Relaxed crystal structures

ZrPt2Cu (P4/mmm), relaxed in r2SCAN:
{"group": "P4/mmm", "cell": {"a": 4.041, "c": 3.856}, "sites": [["Zr", "1a", 0, 0, 0], ["Cu", "1c", 0.5, 0.5, 0], ["Pt", "2e", 0, 0.5, 0.5]]}

NaPt6Ge4 (P-6m2), relaxed in r2SCAN:
{"group": "P-6m2", "cell": {"a": 7.371, "c": 3.822}, "sites": [["Na", "1a", 0, 0, 0], ["Pt", "3j", 0.5362, 0.4638, 0], ["Pt", "3k", 0.1975, 0.8025, 0.5], ["Ge", "1c", "1/3", "2/3", 0], ["Ge", "3k", 0.8158, 0.1842, 0.5]]}

NaPt6Ge4 (P-6m2), relaxed in PBEsol:
{"group": "P-6m2", "cell": {"a": 7.34, "c": 3.811}, "sites": [["Na", "1a", 0, 0, 0], ["Pt", "3j", 0.536, 0.464, 0], ["Pt", "3k", 0.1983, 0.8017, 0.5], ["Ge", "1c", "1/3", "2/3", 0], ["Ge", "3k", 0.8149, 0.1851, 0.5]]}
